Relaxed surfaces of Ga7AlO12 (P-1)

Miller indices refer to the conventional cell with roughly a = 7.6 Å, b = 7.7 Å, c = 8.5 Å, alpha = 72.7°, beta = 75.4°, gamma = 67.2°. A slab's termination, or an adsorbate's site, needn't be the most stable one. Unless it was free, the lattice is the bulk crystal's, which may come from another functional.

A (110) slab with F added as an adsorbate (4 Al, 1 F, 28 Ga and 48 O atoms, net moment 1 μB), relaxed in r2SCAN with the first 52 atoms held:
81
Lattice="8.3629 0 0 0.3558 8.3555 0 0 0 24.0514" pbc="T T F"
O 5.418 0.879 5.806
O 0.986 1.17 5.763
O 7.606 2.975 5.806
O 3.188 3.31 5.833
O 1.486 5.075 5.82
O 5.271 5.309 5.83
O 3.581 7.084 5.824
O 7.502 7.414 5.763
Ga 7.383 1.016 6.046
Ga 1.216 3.119 6.06
Al 3.381 5.195 6.104
Ga 5.546 7.27 6.064
Ga 0.292 6.24 6.642
Ga 2.465 8.325 6.645
Ga 4.3 2.085 6.684
Ga 6.448 4.146 6.681
O 3.189 1.025 7.716
O 7.552 5.211 7.716
O 1.353 7.307 7.721
O 5.38 3.112 7.793
O 7.41 0.984 7.935
O 3.382 5.195 7.913
O 1.212 3.089 7.952
O 5.576 7.272 7.958
Ga 0.089 2.071 8.973
Ga 2.299 4.155 8.963
Ga 4.463 6.232 8.967
Ga 6.645 8.346 8.986
Ga 3.262 0.974 9.656
Al 5.42 3.069 9.679
Ga 7.601 5.138 9.657
Ga 1.416 7.238 9.659
O 5.194 1.201 9.793
O 3.453 3.014 9.848
O 7.299 3.215 9.802
O 1.168 5.314 9.802
O 3.353 7.404 9.82
O 1.217 0.903 9.872
O 5.563 5.037 9.855
O 7.745 7.174 9.909
O 5.308 3.193 11.642
O 3.117 1.108 11.68
O 1.337 2.963 11.732
O 3.522 5.053 11.749
O 7.49 5.33 11.696
O 5.754 7.152 11.75
O 1.237 7.354 11.703
O 7.504 0.811 11.758
Ga 1.072 1.037 11.895
Ga 3.274 3.129 11.892
Ga 5.452 5.229 11.894
Al 7.633 7.298 11.872
Ga 6.408 2.022 12.554
Ga 0.241 4.147 12.625
Ga 2.378 6.199 12.629
Ga 4.601 8.297 12.566
O 5.288 1.026 13.607
O 7.472 3.087 13.585
O 3.486 7.282 13.592
O 7.679 7.248 13.747
O 1.15 0.984 13.813
O 3.336 3.06 13.822
O 1.307 5.174 13.753
O 5.504 5.152 13.813
Ga 6.592 6.226 14.849
Ga 0.384 8.297 14.843
Ga 2.235 2.023 14.889
Ga 4.418 4.115 14.89
Ga 5.316 0.994 15.501
Ga 7.493 3.074 15.481
Ga 3.5 7.263 15.486
O 7.27 1.122 15.729
O 1.078 3.228 15.677
O 7.733 5.025 15.666
O 3.262 5.322 15.677
O 1.537 7.104 15.662
O 5.46 7.401 15.729
O 3.362 0.845 15.775
O 5.547 2.939 15.775
Al 1.311 5.167 15.77
F 1.313 5.182 17.481

A (110) slab with F added as an adsorbate (4 Al, 1 F, 28 Ga and 48 O atoms, net moment 1 μB), relaxed in r2SCAN with the first 52 atoms held:
81
Lattice="8.3629 0 0 0.3558 8.3555 0 0 0 24.0514" pbc="T T F"
O 5.418 0.879 5.806
O 0.986 1.17 5.763
O 7.606 2.975 5.806
O 3.188 3.31 5.833
O 1.486 5.075 5.82
O 5.271 5.309 5.83
O 3.581 7.084 5.824
O 7.502 7.414 5.763
Ga 7.383 1.016 6.046
Ga 1.216 3.119 6.06
Al 3.381 5.195 6.104
Ga 5.546 7.27 6.064
Ga 0.292 6.24 6.642
Ga 2.465 8.325 6.645
Ga 4.3 2.085 6.684
Ga 6.448 4.146 6.681
O 3.189 1.025 7.716
O 7.552 5.211 7.716
O 1.353 7.307 7.721
O 5.38 3.112 7.793
O 7.41 0.984 7.935
O 3.382 5.195 7.913
O 1.212 3.089 7.952
O 5.576 7.272 7.958
Ga 0.089 2.071 8.973
Ga 2.299 4.155 8.963
Ga 4.463 6.232 8.967
Ga 6.645 8.346 8.986
Ga 3.262 0.974 9.656
Al 5.42 3.069 9.679
Ga 7.601 5.138 9.657
Ga 1.416 7.238 9.659
O 5.194 1.201 9.793
O 3.453 3.014 9.848
O 7.299 3.215 9.802
O 1.168 5.314 9.802
O 3.353 7.404 9.82
O 1.217 0.903 9.872
O 5.563 5.037 9.855
O 7.745 7.174 9.909
O 5.308 3.193 11.642
O 3.117 1.108 11.68
O 1.337 2.963 11.732
O 3.522 5.053 11.749
O 7.49 5.33 11.696
O 5.754 7.152 11.75
O 1.237 7.354 11.703
O 7.504 0.811 11.758
Ga 1.072 1.037 11.895
Ga 3.274 3.129 11.892
Ga 5.452 5.229 11.894
Al 7.633 7.298 11.872
Ga 6.406 2.02 12.555
Ga 0.226 4.134 12.573
Ga 2.408 6.228 12.629
Ga 4.585 8.28 12.619
O 5.293 1.03 13.61
O 7.478 3.091 13.582
O 1.303 5.165 13.629
O 3.479 7.276 13.713
O 7.676 7.252 13.739
O 1.159 0.974 13.825
O 3.343 3.056 13.809
O 5.502 5.158 13.827
Ga 2.228 2.049 14.891
Ga 4.407 4.113 14.895
Ga 6.618 6.216 14.858
Ga 0.387 8.28 14.853
Al 1.296 5.15 15.441
Ga 5.335 1.007 15.505
Ga 7.511 3.094 15.481
O 3.389 0.89 15.741
O 7.294 1.141 15.724
O 1.1 3.27 15.706
O 7.778 5.042 15.703
O 3.174 5.242 15.677
O 1.46 7.019 15.671
O 5.501 7.423 15.702
O 5.567 2.957 15.771
Ga 3.48 7.241 15.843
F 3.472 7.219 17.633

A (110) slab with F added as an adsorbate (4 Al, 1 F, 28 Ga and 48 O atoms, net moment 1 μB), relaxed in r2SCAN with the first 52 atoms held:
81
Lattice="8.3629 0 0 0.3558 8.3555 0 0 0 24.0514" pbc="T T F"
O 5.418 0.879 5.806
O 0.986 1.17 5.763
O 7.606 2.975 5.806
O 3.188 3.31 5.833
O 1.486 5.075 5.82
O 5.271 5.309 5.83
O 3.581 7.084 5.824
O 7.502 7.414 5.763
Ga 7.383 1.016 6.046
Ga 1.216 3.119 6.06
Al 3.381 5.195 6.104
Ga 5.546 7.27 6.064
Ga 0.292 6.24 6.642
Ga 2.465 8.325 6.645
Ga 4.3 2.085 6.684
Ga 6.448 4.146 6.681
O 3.189 1.025 7.716
O 7.552 5.211 7.716
O 1.353 7.307 7.721
O 5.38 3.112 7.793
O 7.41 0.984 7.935
O 3.382 5.195 7.913
O 1.212 3.089 7.952
O 5.576 7.272 7.958
Ga 0.089 2.071 8.973
Ga 2.299 4.155 8.963
Ga 4.463 6.232 8.967
Ga 6.645 8.346 8.986
Ga 3.262 0.974 9.656
Al 5.42 3.069 9.679
Ga 7.601 5.138 9.657
Ga 1.416 7.238 9.659
O 5.194 1.201 9.793
O 3.453 3.014 9.848
O 7.299 3.215 9.802
O 1.168 5.314 9.802
O 3.353 7.404 9.82
O 1.217 0.903 9.872
O 5.563 5.037 9.855
O 7.745 7.174 9.909
O 5.308 3.193 11.642
O 3.117 1.108 11.68
O 1.337 2.963 11.732
O 3.522 5.053 11.749
O 7.49 5.33 11.696
O 5.754 7.152 11.75
O 1.237 7.354 11.703
O 7.504 0.811 11.758
Ga 1.072 1.037 11.895
Ga 3.274 3.129 11.892
Ga 5.452 5.229 11.894
Al 7.633 7.298 11.872
Ga 6.408 2.031 12.557
Ga 0.217 4.134 12.577
Ga 2.401 6.213 12.58
Ga 4.6 8.287 12.571
O 5.278 1.036 13.597
O 7.486 3.082 13.594
O 1.306 5.174 13.61
O 3.469 7.29 13.599
O 1.148 0.987 13.815
O 5.504 5.153 13.807
O 7.624 7.224 13.785
O 3.391 3.099 13.861
Ga 0.375 8.274 14.835
Ga 2.244 2.052 14.875
Ga 4.464 4.209 15.048
Ga 6.544 6.142 15.003
Al 1.311 5.172 15.425
Ga 5.314 1.001 15.493
Ga 7.546 3.081 15.496
Ga 3.434 7.265 15.498
O 7.304 1.124 15.735
O 1.133 3.258 15.713
O 7.876 5.025 15.673
O 3.11 5.327 15.679
O 1.478 7.084 15.705
O 5.421 7.494 15.695
O 3.324 0.851 15.781
O 5.579 2.854 15.755
F 5.496 5.19 16.43

A (110) slab with F added as an adsorbate (4 Al, 1 F, 28 Ga and 48 O atoms, net moment 1 μB), relaxed in HSE06+D4 with the first 52 atoms held:
81
Lattice="8.3629 0 0 0.3558 8.3555 0 0 0 24.0514" pbc="T T F"
O 5.418 0.879 5.806
O 0.986 1.17 5.763
O 7.606 2.975 5.806
O 3.188 3.31 5.833
O 1.486 5.075 5.82
O 5.271 5.309 5.83
O 3.581 7.084 5.824
O 7.502 7.414 5.763
Ga 7.383 1.016 6.046
Ga 1.216 3.119 6.06
Al 3.381 5.195 6.104
Ga 5.546 7.27 6.064
Ga 0.292 6.24 6.642
Ga 2.465 8.325 6.645
Ga 4.3 2.085 6.684
Ga 6.448 4.146 6.681
O 3.189 1.025 7.716
O 7.552 5.211 7.716
O 1.353 7.307 7.721
O 5.38 3.112 7.793
O 7.41 0.984 7.935
O 3.382 5.195 7.913
O 1.212 3.089 7.952
O 5.576 7.272 7.958
Ga 0.089 2.071 8.973
Ga 2.299 4.155 8.963
Ga 4.463 6.232 8.967
Ga 6.645 8.346 8.986
Ga 3.262 0.974 9.656
Al 5.42 3.069 9.679
Ga 7.601 5.138 9.657
Ga 1.416 7.238 9.659
O 5.194 1.201 9.793
O 3.453 3.014 9.848
O 7.299 3.215 9.802
O 1.168 5.314 9.802
O 3.353 7.404 9.82
O 1.217 0.903 9.872
O 5.563 5.037 9.855
O 7.745 7.174 9.909
O 5.308 3.193 11.642
O 3.117 1.108 11.68
O 1.337 2.963 11.732
O 3.522 5.053 11.749
O 7.49 5.33 11.696
O 5.754 7.152 11.75
O 1.237 7.354 11.703
O 7.504 0.811 11.758
Ga 1.072 1.037 11.895
Ga 3.274 3.129 11.892
Ga 5.452 5.229 11.894
Al 7.633 7.298 11.872
Ga 6.403 2.017 12.545
Ga 0.203 4.114 12.564
Ga 2.414 6.236 12.568
Ga 4.607 8.301 12.559
O 5.283 1.032 13.577
O 7.469 3.085 13.554
O 3.488 7.285 13.56
O 1.302 5.178 13.688
O 7.736 7.189 13.724
O 1.152 0.982 13.799
O 3.29 3.109 13.803
O 5.506 5.149 13.799
Ga 6.61 6.205 14.842
Ga 0.406 8.276 14.838
Ga 2.222 2.036 14.883
Ga 4.405 4.13 14.885
Ga 5.318 0.992 15.468
Ga 7.513 3.091 15.452
Ga 3.48 7.242 15.457
O 1.533 7.079 15.65
O 3.365 0.84 15.717
O 7.272 1.12 15.664
O 5.551 2.936 15.718
O 1.085 3.246 15.66
O 7.758 5.028 15.651
O 3.245 5.316 15.663
O 5.461 7.4 15.663
Al 1.314 5.167 15.969
F 1.317 5.166 17.637

A (110) slab with F added as an adsorbate (4 Al, 1 F, 28 Ga and 48 O atoms, net moment 1 μB), relaxed in HSE06+D4 with the first 52 atoms held:
81
Lattice="8.3629 0 0 0.3558 8.3555 0 0 0 24.0514" pbc="T T F"
O 5.418 0.879 5.806
O 0.986 1.17 5.763
O 7.606 2.975 5.806
O 3.188 3.31 5.833
O 1.486 5.075 5.82
O 5.271 5.309 5.83
O 3.581 7.084 5.824
O 7.502 7.414 5.763
Ga 7.383 1.016 6.046
Ga 1.216 3.119 6.06
Al 3.381 5.195 6.104
Ga 5.546 7.27 6.064
Ga 0.292 6.24 6.642
Ga 2.465 8.325 6.645
Ga 4.3 2.085 6.684
Ga 6.448 4.146 6.681
O 3.189 1.025 7.716
O 7.552 5.211 7.716
O 1.353 7.307 7.721
O 5.38 3.112 7.793
O 7.41 0.984 7.935
O 3.382 5.195 7.913
O 1.212 3.089 7.952
O 5.576 7.272 7.958
Ga 0.089 2.071 8.973
Ga 2.299 4.155 8.963
Ga 4.463 6.232 8.967
Ga 6.645 8.346 8.986
Ga 3.262 0.974 9.656
Al 5.42 3.069 9.679
Ga 7.601 5.138 9.657
Ga 1.416 7.238 9.659
O 5.194 1.201 9.793
O 3.453 3.014 9.848
O 7.299 3.215 9.802
O 1.168 5.314 9.802
O 3.353 7.404 9.82
O 1.217 0.903 9.872
O 5.563 5.037 9.855
O 7.745 7.174 9.909
O 5.308 3.193 11.642
O 3.117 1.108 11.68
O 1.337 2.963 11.732
O 3.522 5.053 11.749
O 7.49 5.33 11.696
O 5.754 7.152 11.75
O 1.237 7.354 11.703
O 7.504 0.811 11.758
Ga 1.072 1.037 11.895
Ga 3.274 3.129 11.892
Ga 5.452 5.229 11.894
Al 7.633 7.298 11.872
Ga 6.406 2.026 12.528
Ga 4.602 8.299 12.547
Ga 0.244 4.149 12.606
Ga 2.374 6.191 12.606
O 5.299 1.02 13.579
O 7.487 3.067 13.558
O 3.47 7.294 13.568
O 1.308 5.172 13.695
O 7.674 7.261 13.731
O 1.152 0.985 13.815
O 3.336 3.04 13.817
O 5.501 5.16 13.794
Ga 8.293 0.037 14.777
Ga 6.622 6.197 14.818
Ga 2.236 2.023 14.896
Ga 4.4 4.131 14.853
Ga 7.486 3.111 15.446
Ga 3.619 7.222 15.438
Ga 5.299 1.03 15.461
O 7.734 4.999 15.618
Al 1.308 5.105 15.594
O 3.262 5.346 15.631
O 1.531 7.176 15.554
O 3.373 0.813 15.745
O 7.244 1.167 15.734
O 5.527 2.957 15.734
O 1.104 3.225 15.711
O 5.516 7.406 15.689
F 1.265 5.81 17.201

A (110) slab (4 Al, 28 Ga and 48 O atoms), relaxed in HSE06+D4 with the first 52 atoms held:
80
Lattice="8.3629 0 0 0.3558 8.3555 0 0 0 24.0514" pbc="T T F"
O 5.418 0.879 5.806
O 0.986 1.17 5.763
O 7.606 2.975 5.806
O 3.188 3.31 5.833
O 1.486 5.075 5.82
O 5.271 5.309 5.83
O 3.581 7.084 5.824
O 7.502 7.414 5.763
Ga 7.383 1.016 6.046
Ga 1.216 3.119 6.06
Al 3.381 5.195 6.104
Ga 5.546 7.27 6.064
Ga 0.292 6.24 6.642
Ga 2.465 8.325 6.645
Ga 4.3 2.085 6.684
Ga 6.448 4.146 6.681
O 3.189 1.025 7.716
O 7.552 5.211 7.716
O 1.353 7.307 7.721
O 5.38 3.112 7.793
O 7.41 0.984 7.935
O 3.382 5.195 7.913
O 1.212 3.089 7.952
O 5.576 7.272 7.958
Ga 0.089 2.071 8.973
Ga 2.299 4.155 8.963
Ga 4.463 6.232 8.967
Ga 6.645 8.346 8.986
Ga 3.262 0.974 9.656
Al 5.42 3.069 9.679
Ga 7.601 5.138 9.657
Ga 1.416 7.238 9.659
O 5.194 1.201 9.793
O 3.453 3.014 9.848
O 7.299 3.215 9.802
O 1.168 5.314 9.802
O 3.353 7.404 9.82
O 1.217 0.903 9.872
O 5.563 5.037 9.855
O 7.745 7.174 9.909
O 5.308 3.193 11.642
O 3.117 1.108 11.68
O 1.337 2.963 11.732
O 3.522 5.053 11.749
O 7.49 5.33 11.696
O 5.754 7.152 11.75
O 1.237 7.354 11.703
O 7.504 0.811 11.758
Ga 1.072 1.037 11.895
Ga 3.274 3.129 11.892
Ga 5.452 5.229 11.894
Al 7.633 7.298 11.872
Ga 6.408 2.021 12.547
Ga 0.228 4.136 12.568
Ga 2.39 6.211 12.572
Ga 4.602 8.297 12.56
O 5.287 1.028 13.588
O 7.476 3.095 13.565
O 1.308 5.172 13.613
O 3.478 7.278 13.571
O 7.672 7.255 13.747
O 1.146 0.988 13.824
O 3.337 3.06 13.819
O 5.501 5.155 13.824
Ga 6.605 6.22 14.847
Ga 0.391 8.281 14.843
Ga 2.225 2.043 14.884
Ga 4.397 4.127 14.887
Al 1.309 5.172 15.415
Ga 5.313 0.996 15.469
Ga 7.507 3.098 15.45
Ga 3.472 7.248 15.455
O 7.276 1.135 15.708
O 1.107 3.285 15.696
O 7.784 5.057 15.689
O 3.203 5.296 15.699
O 1.503 7.055 15.687
O 5.444 7.395 15.708
O 3.35 0.84 15.753
O 5.553 2.951 15.754

A (110) slab (4 Al, 28 Ga and 48 O atoms), relaxed in r2SCAN+rVV10:
80
Lattice="8.3459 0 0 0.3528 8.3386 0 0 0 24.0039" pbc="T T F"
O 5.403 0.882 7.045
O 0.98 1.171 7.002
O 7.585 2.974 7.045
O 7.482 7.403 7.002
O 3.178 3.307 7.072
O 1.476 5.069 7.058
O 5.256 5.302 7.07
O 3.567 7.075 7.061
Ga 7.364 1.018 7.284
Ga 1.208 3.117 7.298
Al 3.369 5.189 7.341
Ga 5.528 7.261 7.303
Ga 4.287 2.085 7.925
Ga 6.431 4.142 7.921
Ga 0.285 6.232 7.883
Ga 2.454 8.313 7.885
O 3.18 1.025 8.957
O 5.367 3.107 9.033
O 7.533 5.203 8.957
O 1.346 7.295 8.961
O 3.368 5.191 9.15
O 7.389 0.989 9.171
O 1.203 3.089 9.187
O 5.557 7.264 9.193
Ga 8.428 2.074 10.211
Ga 2.286 4.154 10.201
Ga 4.445 6.227 10.204
Ga 6.623 8.335 10.223
Ga 3.25 0.978 10.891
Al 5.402 3.068 10.914
Ga 7.579 5.133 10.892
Ga 1.406 7.229 10.894
O 5.178 1.202 11.037
O 7.279 3.213 11.046
O 1.161 5.308 11.047
O 1.211 0.905 11.098
O 3.441 3.011 11.076
O 5.547 5.03 11.083
O 7.724 7.163 11.135
O 3.34 7.393 11.065
O 3.1 1.116 12.906
O 1.324 2.967 12.939
O 5.286 3.197 12.869
O 7.463 5.33 12.921
O 1.223 7.349 12.928
O 7.479 0.819 12.967
O 3.503 5.052 12.957
O 5.731 7.147 12.958
Ga 1.062 1.044 13.113
Ga 3.258 3.131 13.11
Ga 5.431 5.227 13.112
Al 7.608 7.292 13.09
Ga 6.387 2.025 13.781
Ga 0.219 4.133 13.8
Ga 2.378 6.206 13.803
Ga 4.582 8.286 13.793
O 5.268 1.033 14.833
O 7.453 3.096 14.811
O 3.461 7.271 14.817
O 1.296 5.169 14.854
O 1.131 0.996 15.047
O 3.318 3.065 15.043
O 5.477 5.157 15.047
O 7.643 7.253 14.971
Ga 2.21 2.047 16.119
Ga 4.379 4.128 16.121
Ga 6.579 6.218 16.083
Ga 0.377 8.275 16.079
Ga 5.293 1.003 16.72
Ga 7.482 3.099 16.701
Al 1.295 5.171 16.663
Ga 3.456 7.243 16.706
O 1.097 3.285 16.943
O 7.754 5.058 16.934
O 3.188 5.291 16.946
O 1.486 7.053 16.932
O 3.331 0.851 17.002
O 7.254 1.139 16.959
O 5.528 2.957 17.002
O 5.425 7.386 16.959

A (110) slab (6 Al, 42 Ga and 72 O atoms), relaxed in r2SCAN+rVV10 with the first 52 atoms held:
120
Lattice="8.3459 0 0 0.3528 8.3386 0 0 0 29.8975" pbc="T T F"
O 7.293 3.194 11.007
O 3.364 7.368 11.021
O 1.205 0.915 11.101
O 3.431 3.022 11.076
O 5.534 5.039 11.082
O 7.717 7.171 11.14
O 3.106 1.106 12.902
O 5.293 3.189 12.864
O 7.476 5.321 12.922
O 1.233 7.338 12.928
O 7.462 0.836 13.005
O 1.3 2.993 12.983
O 3.477 5.075 13.004
O 5.717 7.166 12.996
Ga 1.04 1.07 13.082
Ga 3.233 3.155 13.071
Ga 5.405 5.251 13.071
Al 7.594 7.308 13.065
Ga 6.374 2.04 13.847
Ga 0.211 4.151 13.893
Ga 2.36 6.217 13.896
Ga 4.57 8.297 13.863
O 5.255 1.046 14.91
O 7.433 3.111 14.896
O 7.667 7.231 14.93
O 3.443 7.295 14.906
O 1.15 0.982 15.001
O 3.328 3.048 14.988
O 5.492 5.138 14.992
O 1.268 5.201 14.967
Ga 4.366 4.135 16.034
Ga 6.575 6.215 16.002
Ga 0.378 8.281 16.005
Ga 2.209 2.054 16.05
Ga 5.349 0.938 16.827
Ga 7.542 3.023 16.816
Al 1.341 5.124 16.832
Ga 3.531 7.181 16.827
O 7.282 1.101 16.914
O 1.12 3.258 16.892
O 3.219 5.266 16.901
O 5.458 7.357 16.893
O 3.29 0.904 17.034
O 5.476 2.987 16.995
O 7.702 5.094 16.969
O 1.459 7.111 16.975
O 5.152 1.071 18.822
O 7.377 3.178 18.796
O 1.218 5.261 18.757
O 3.402 7.393 18.816
O 1.289 0.899 18.89
O 5.571 5.065 18.877
O 5.405 0.879 7.029
O 0.986 1.163 6.988
O 7.589 2.969 7.033
O 3.183 3.299 7.046
O 1.477 5.066 7.045
O 3.571 7.071 7.048
O 7.49 7.395 6.984
O 5.263 5.296 7.051
Ga 7.369 1.011 7.261
Ga 1.214 3.111 7.272
Al 3.372 5.182 7.312
Ga 5.536 7.256 7.276
Ga 4.289 2.081 7.917
Ga 6.436 4.138 7.915
Ga 0.289 6.228 7.883
Ga 2.458 8.307 7.882
O 3.182 1.023 8.955
O 5.365 3.108 9.027
O 7.534 5.2 8.958
O 1.35 7.293 8.963
O 7.395 0.975 9.146
O 3.375 5.175 9.116
O 1.215 3.08 9.159
O 5.575 7.258 9.163
Ga 0.091 2.063 10.17
Ga 2.288 4.152 10.17
Ga 4.459 6.214 10.151
Ga 6.627 8.332 10.202
Ga 3.264 0.955 10.898
Al 5.415 3.056 10.915
Ga 7.595 5.113 10.905
Ga 1.427 7.213 10.906
O 5.181 1.199 11.012
O 1.166 5.303 11.02
O 3.402 2.894 18.886
O 7.769 7.13 18.877
Al 3.167 1.038 18.982
Ga 5.318 3.138 19
Ga 7.509 5.219 18.991
Ga 1.34 7.319 18.993
Ga 0.145 2.03 19.727
Ga 2.308 4.1 19.695
Ga 4.477 6.218 19.746
Ga 6.648 8.28 19.727
O 7.368 1.013 20.738
O 3.36 5.174 20.734
O 1.188 3.118 20.752
O 5.56 7.257 20.781
O 3.217 0.986 20.871
O 5.401 3.071 20.943
O 7.586 5.139 20.934
O 1.402 7.232 20.939
Ga 4.294 2.013 21.98
Ga 6.477 4.126 22.016
Ga 0.301 6.204 22.014
Ga 2.5 8.294 21.982
Ga 7.369 0.982 22.625
Ga 1.214 3.083 22.636
Ga 3.399 5.176 22.622
Al 5.563 7.25 22.585
O 5.364 5.361 22.85
O 3.672 7.136 22.847
O 5.4 0.794 22.851
O 0.994 1.125 22.865
O 7.596 2.931 22.909
O 3.177 3.214 22.868
O 1.445 5.037 22.914
O 7.458 7.366 22.853
